Relaxed surfaces of Al2TiO5 (P-1)

Miller indices refer to the conventional cell with roughly a = 5.4 Å, b = 5.4 Å, c = 6.8 Å, alpha = 109.0°, beta = 109.0°, gamma = 52.4°. A slab's termination, or an adsorbate's site, needn't be the most stable one. Unless it was free, the lattice is the bulk crystal's, which may come from another functional.

A (210) slab (16 Al, 40 O and 8 Ti atoms), relaxed in r2SCAN:
64
Lattice="6.777 0 0 1.7479 8.5896 0 0 0 24.5321" pbc="T T F"
O 3.859 7.71 7.344
O 3.887 3.393 7.453
O 4.546 0.51 7.57
O 7.546 6.637 7.925
O 5.295 5.667 8.023
Al 5.619 7.478 8.02
Ti 2.387 7.605 8.279
Ti 4.602 2.086 8.38
O 6.413 3.149 8.406
Al 3.764 4.849 8.53
Al 6.933 4.983 8.49
Al 1.189 2.361 8.92
O 1.869 4.156 8.855
O 0.498 0.672 9.072
O 2.868 1.825 9.458
O 3.105 6.395 9.487
O 5.636 7.815 9.882
O 4.226 4.005 10.061
O 6.577 5.115 10.302
O 5.23 1.64 10.458
O 0.746 2.633 10.733
Al 5.821 3.445 10.736
Ti 2.52 3.618 10.816
Al 3.529 0.833 10.905
Al 6.891 0.809 10.931
Ti 6.316 6.691 11.169
O 8.052 7.616 11.162
Al 2.97 6.774 11.281
O 1.828 0.016 11.41
O 2.28 5.122 11.779
O 3.135 2.393 12.022
O 4.62 6.299 12.087
O 5.933 8.474 12.446
O 5.67 3.79 12.51
O 6.526 1.062 12.753
O 6.978 6.168 13.122
Al 7.583 7.999 13.251
O 2.502 7.157 13.37
Ti 4.238 8.082 13.363
Al 1.915 5.375 13.602
Al 5.277 5.35 13.627
Ti 6.286 2.566 13.716
Al 2.985 2.739 13.797
O 1.283 3.551 13.799
O 3.576 4.544 14.074
O 2.229 1.069 14.23
O 4.58 2.179 14.471
O 4.918 6.958 14.65
O 7.449 8.378 15.045
O 5.938 4.359 15.074
O 1.531 5.512 15.46
Al 0.84 3.823 15.612
O 6.937 2.027 15.677
Al 1.873 1.2 16.042
Al 5.042 1.335 16.002
O 2.393 3.035 16.126
Ti 4.204 4.098 16.152
Ti 8.167 7.169 16.253
O 3.511 0.517 16.509
Al 4.935 7.296 16.512
O 3.008 8.136 16.607
O 4.26 5.674 16.962
O 4.919 2.791 17.079
O 6.695 7.063 17.188

A (10-2) slab (16 Al, 40 O and 8 Ti atoms), relaxed in r2SCAN:
64
Lattice="5.4718 0 0 -1.0225 9.8269 0 0 0 25.6622" pbc="T T F"
O 2.116 5.516 7.306
O 4.507 1.009 7.873
O 1.607 2.82 7.983
O 3.836 8.197 8.144
O 0.743 9.655 8.217
Al 0.718 1.308 8.394
Al 0.794 4.638 8.401
O -0.399 6.092 8.37
Ti 3.112 6.314 8.487
Al 0.025 7.938 8.757
Ti 2.598 9.526 8.763
Al 3.095 3.144 8.933
O 4.86 3.615 9.111
O 1.735 7.505 9.083
O 2.312 4.688 9.552
O 0.322 1.22 10.122
O 3.179 2.006 10.22
O -0.067 8.363 10.569
O 2.824 9.195 10.589
Ti 5.072 2.779 10.927
Al 1.769 7.72 10.991
O 0.761 6.034 11.091
O 3.22 6.52 11.075
Al 4.417 9.794 11.43
Al 2.178 4.927 11.456
O 1.245 3.307 11.555
Al 2.631 2.079 11.95
O 3.8 3.949 11.869
Ti -0.648 6.904 11.913
O 1.654 0.583 12.209
O 4.474 1.399 12.305
O 1.323 7.795 12.804
O 4.264 8.559 12.858
O 2.136 5.128 13.357
O -0.517 5.943 13.453
Al 3.979 4.448 13.712
Ti 0.763 9.449 13.749
O 2.809 2.577 13.794
O -0.108 3.219 14.108
Al 4.431 1.6 14.206
Al 1.17 6.56 14.232
O 3.39 0.007 14.588
O 0.377 0.493 14.572
Ti 1.538 3.748 14.735
Al 3.818 8.633 14.671
O 2.763 7.159 15.073
O 0.183 7.991 15.093
O 3.43 4.521 15.442
O 0.816 5.307 15.54
O 4.297 1.839 16.11
O 1.749 2.912 16.551
O 3.852 8.848 16.579
Al 3.514 3.383 16.729
Ti 2.989 6.828 16.899
Al 0.09 8.415 16.906
Ti 3.497 0.213 17.175
O 1.536 0.435 17.292
Al 0.343 1.889 17.261
Al 0.42 5.219 17.268
O -0.627 6.698 17.445
O 1.751 8.157 17.519
O 5.003 3.707 17.68
O 2.102 5.518 17.789
O 4.493 1.01 18.356

A (11-2) slab (16 Al, 40 O and 8 Ti atoms), relaxed in r2SCAN:
64
Lattice="4.8223 0 0 -0.0904 9.694 0 0 0 27.4768" pbc="T T F"
O 1.55 5.14 7.468
O 4.059 6.281 8.099
O 3.238 1.29 8.177
Ti 0.212 4.472 8.326
O 0.795 2.653 8.638
O 1.764 7.755 8.58
Al 2.53 9.356 8.7
Al 2.54 5.732 8.948
O 3.234 4.034 9.103
O 4.204 9.015 9.107
Al 4.772 1.149 9.188
Ti 0.113 7.346 9.329
Al 2.436 2.481 9.429
O 1.59 0.562 9.849
O 0.877 5.407 9.86
O 3.344 6.434 10.535
O 3.86 1.687 10.639
O 0.768 7.56 11.234
O 1.591 2.727 11.281
Al -0.044 5.668 11.526
Ti 2.389 0.727 11.704
O 3.129 8.812 11.868
O 4.078 4.021 11.954
Al 2.379 7.093 12.082
Al -0.008 2.278 12.21
O 0.713 0.492 12.402
O 1.599 5.404 12.362
Ti 2.396 3.828 12.689
Al -0.041 8.494 12.679
O 4.004 6.642 12.959
O 3.204 1.772 13.086
O 1.426 7.723 13.69
O 0.914 2.819 13.786
O 3.958 8.77 14.391
O 3.158 3.9 14.518
Al 2.381 2.049 14.798
Ti -0.056 6.715 14.788
O 1.718 0.357 15.075
O 0.741 5.139 15.115
Al 2.348 8.265 15.267
Al 4.784 3.449 15.395
O 3.084 6.522 15.523
O 4.033 1.731 15.609
Ti 0.042 0.122 15.772
Al 2.384 4.874 15.951
O 1.572 2.983 16.242
O 0.749 7.815 16.195
O 3.303 8.855 16.838
O 3.818 4.108 16.941
O 0.841 0.286 17.628
O 1.463 5.136 17.617
Al 4.726 8.061 18.048
Ti 2.227 3.197 18.148
Al 2.39 9.393 18.289
O 2.958 1.528 18.37
O 3.928 6.509 18.373
Al 4.622 4.81 18.529
Al 4.633 1.186 18.777
O 1.545 7.89 18.839
O 0.576 2.787 18.897
Ti 2.128 6.071 19.151
O 3.924 9.252 19.3
O 3.104 4.262 19.378
O 0.79 5.402 20.009

A (12-4) slab (28 Al, 70 O and 14 Ti atoms), relaxed in r2SCAN:
112
Lattice="8.6993 0 0 0.0696 10.8676 0 0 0 24.866" pbc="T T F"
O 5.108 4.5 7.194
O 6.753 2.032 7.375
O 3.722 6.814 7.448
O 0.644 0.31 7.46
O 2.392 9.127 7.527
O 4.437 10.575 7.483
Ti 2.318 0.271 7.749
Ti 5.606 6.15 7.803
O 5.826 8.171 7.792
Al 4.143 8.71 7.844
Al 5.662 0.757 7.948
O 2.748 2.22 7.863
O 1.039 4.526 7.987
Al 2.431 5.72 8.02
O 7.498 6.433 8.017
Al 4.185 3.3 8.051
O 3.252 4.474 9.022
O 1.373 6.774 8.952
O 8.589 9.081 9.007
O 6.891 0.201 9.084
O 5.084 2.188 9.074
Ti 7.172 2.504 9.096
Al 7.175 7.936 9.058
Al 1.652 3.167 9.17
Al 8.663 5.491 9.156
Ti 1.633 8.537 9.174
Al 0.045 0.115 9.275
O 0.249 2.01 9.351
O 7.253 4.292 9.487
O 1.998 10.676 9.549
O 5.367 6.297 9.639
O 3.695 8.655 9.634
O 6.19 8.77 10.402
O 7.817 6.631 10.456
O 1.173 4.503 10.551
O 4.529 0.27 10.685
O 2.867 2.516 10.674
Al 6.355 5.24 10.816
Al 4.754 2.184 10.94
Al 4.746 7.622 10.851
Al 3.163 10.02 10.892
Ti 6.338 10.526 10.877
O 6.61 1.873 11.014
Ti 3.189 4.688 10.991
O 4.95 4.077 11.059
O 3.285 6.487 11.239
O 1.619 8.705 11.187
O 8.402 10.841 11.158
O 5.834 6.692 12.096
O 3.964 8.844 12.103
O 2.165 0.129 12.162
O 7.563 4.697 12.154
O 0.538 2.509 12.287
Al 7.818 1.377 12.372
Al 0.724 4.411 12.433
Ti 7.875 6.911 12.406
Al 0.759 9.845 12.433
Ti 2.273 1.911 12.459
Al 2.33 7.445 12.494
O 0.91 6.313 12.579
O 2.585 4.125 12.712
O 7.983 8.693 12.704
O 4.313 2.13 12.77
O 6.253 10.845 12.763
O 6.862 2.335 13.626
O 8.528 0.116 13.679
O 1.816 8.849 13.708
O 5.198 4.745 13.807
Ti 6.959 4.133 13.875
Al 5.394 6.638 13.926
O 3.538 6.949 13.852
Al 5.402 1.2 14.015
Al 3.792 3.582 14.05
Ti 3.88 9.164 13.989
Al 7.054 9.669 13.974
O 7.281 6.306 14.192
O 5.619 8.552 14.181
O 0.275 4.319 14.315
O 2.33 2.191 14.41
O 3.958 0.052 14.464
O 6.453 0.167 15.232
O 4.78 2.525 15.227
O 8.22 9.013 15.317
O 2.895 4.53 15.379
O 1.2 6.812 15.515
Al 1.403 8.707 15.591
Ti 8.515 0.285 15.692
Al 1.485 3.331 15.71
Al 8.495 5.655 15.696
Al 2.973 0.885 15.808
O 6.896 4.348 15.844
Ti 2.976 6.318 15.77
O 5.064 6.634 15.792
O 3.257 8.621 15.782
O 0.076 2.047 15.914
O 1.629 10.609 15.859
O 2.65 2.389 16.849
Al 7.717 3.101 16.846
Al 5.963 5.522 16.815
O 0.41 4.296 16.879
Al 4.486 8.065 16.918
Al 6.005 0.112 17.022
O 7.4 6.602 17.003
O 4.322 0.65 17.074
Ti 4.542 2.672 17.063
Ti 7.83 8.551 17.117
O 7.825 10.563 17.339
O 6.426 2.008 17.418
O 0.804 8.512 17.406
O 5.78 9.115 17.383
O 3.395 6.79 17.491
O 5.04 4.322 17.672

A (001) slab (16 Al, 40 O and 8 Ti atoms), relaxed in r2SCAN:
64
Lattice="5.4718 0 0 1.1514 8.6227 0 0 0 27.3474" pbc="T T F"
O 3.455 7.96 7.169
Al 1.146 0.497 7.708
O 5.21 1.608 7.693
O 2.088 1.983 8.179
O 5.497 6.294 8.178
Al 4.151 7.351 8.66
Ti 3.766 1.843 8.917
Al 0.67 2.968 8.877
O 4.432 3.646 8.96
O 1.969 8.075 9.102
Ti 1.417 6.196 9.184
O 1.746 4.342 9.348
O 3.801 0.065 9.557
O 3.454 6.179 10.006
O 5.695 1.844 10.263
Al 3.376 4.292 10.381
Al 5.396 0.03 10.6
O 3.219 2.454 10.82
O 0.941 6.739 10.902
O 4.983 4.334 11.474
O 2.79 8.581 11.526
Ti 2.991 6.808 11.921
Ti 5.124 2.562 11.984
O 2.336 4.875 12.027
O 4.461 0.547 12.109
Al 2.69 1.298 12.218
Al 6.003 5.593 12.309
O 1.311 2.443 12.714
O 4.588 6.738 12.74
O 3.795 2.724 13.372
O 1.611 7.029 13.354
Al 2.248 3.754 13.65
Al 5.513 8.08 13.698
O 2.815 0.486 13.976
O 0.678 4.804 13.994
O 5.298 0.768 14.634
O 3.173 5.095 14.608
Al 1.758 6.24 15.038
Al 3.919 1.913 15.129
O 2.148 2.664 15.238
O 5.425 6.958 15.321
Ti 1.485 0.648 15.364
Ti 4.77 5.025 15.427
O 4.971 3.252 15.821
O 2.778 7.5 15.873
O 1.349 5.094 16.446
O 3.391 0.757 16.528
Al 1.214 3.181 16.748
Al 4.385 7.541 16.966
O 0.914 1.366 17.084
O 4.307 5.654 17.342
O 2.809 3.146 17.791
O 6.015 7.491 17.999
O 5.792 3.758 18.245
Ti 0.872 5.637 18.163
Ti 2.844 1.368 18.431
O 3.329 8.188 18.387
Al 0.467 0.243 18.471
Al 3.61 4.482 18.688
O 4.521 1.227 19.168
O 2.264 5.539 19.169
Al 5.463 2.713 19.64
O 1.4 1.602 19.654
O 4.306 3.873 20.178

A (210) slab (24 Al, 60 O and 12 Ti atoms), relaxed in r2SCAN with the first 36 atoms held:
96
Lattice="6.777 0 0 1.7479 8.5896 0 0 0 29.6577" pbc="T T F"
O 4.625 6.301 12.048
O 3.145 2.392 12.057
O 5.661 3.792 12.476
O 5.929 8.472 12.484
O 6.533 1.068 12.809
O 6.97 6.151 13.074
Al 7.591 7.985 13.242
O 2.51 7.127 13.324
Ti 4.222 8.076 13.369
Al 1.892 5.344 13.547
Al 5.281 5.344 13.547
Ti 6.339 2.612 13.726
O 1.275 3.562 13.771
Al 2.97 2.703 13.853
O 3.592 4.537 14.02
O 2.281 1.031 14.286
O 4.632 2.216 14.611
O 4.9 6.896 14.619
O 5.936 4.387 15.047
O 7.416 8.297 15.038
O 1.511 5.573 15.372
O 6.977 2.066 15.637
Al 0.821 3.9 15.805
O 2.517 3.042 15.886
Ti 4.23 3.992 15.932
Al 1.9 1.259 16.11
Al 5.288 1.259 16.11
Ti 8.094 7.117 16.289
O 3.03 8.067 16.334
Al 4.726 7.208 16.416
O 3.599 0.453 16.583
O 4.036 5.535 16.849
O 4.908 2.811 17.182
O 6.387 6.721 17.174
O 5.944 0.303 17.61
O 7.424 4.212 17.601
O 3.856 7.726 7.344
O 3.887 3.393 7.452
O 4.542 0.519 7.573
O 7.537 6.652 7.925
O 5.288 5.673 8.021
Al 5.616 7.486 8.02
Ti 2.384 7.619 8.279
Ti 4.594 2.091 8.39
O 6.397 3.155 8.445
Al 3.753 4.853 8.528
Al 6.933 4.994 8.485
O 1.863 4.159 8.838
Al 1.188 2.369 8.93
O 0.502 0.681 9.085
O 2.87 1.833 9.479
O 3.098 6.408 9.483
O 5.631 7.834 9.883
O 4.223 4.005 10.053
O 6.581 5.125 10.291
O 5.233 1.64 10.479
O 0.754 2.635 10.746
Al 5.828 3.449 10.71
Ti 2.538 3.593 10.831
Al 3.538 0.835 10.928
Al 6.893 0.825 10.956
Ti 6.32 6.697 11.15
O 8.048 7.64 11.168
Al 2.966 6.782 11.28
O 1.831 0.03 11.429
O 2.277 5.122 11.742
O 1.514 1.482 17.916
O 1.961 6.574 18.229
Al 2.574 8.411 18.378
O 4.268 7.553 18.49
Ti 5.997 8.496 18.507
Al 3.676 5.779 18.702
Al 7.03 5.769 18.73
Ti 1.254 3.01 18.826
Al 4.74 3.155 18.947
O 3.038 3.968 18.912
O 5.336 4.964 19.179
O 3.988 1.479 19.367
O 6.345 2.599 19.604
O 6.685 7.359 19.775
O 0.694 0.195 20.175
O 7.699 4.77 20.179
O 3.289 5.922 20.573
Al 2.603 4.235 20.728
O 1.929 2.445 20.819
Al 6.815 1.751 21.13
Al 3.636 1.61 21.172
O 4.172 3.449 21.213
Ti 5.975 4.513 21.268
Ti 3.155 7.574 21.378
O 5.281 0.931 21.637
Al 6.7 7.707 21.638
O 4.78 8.541 21.732
O 6.027 6.084 22.085
O 6.682 3.211 22.206
O 1.683 7.468 22.314
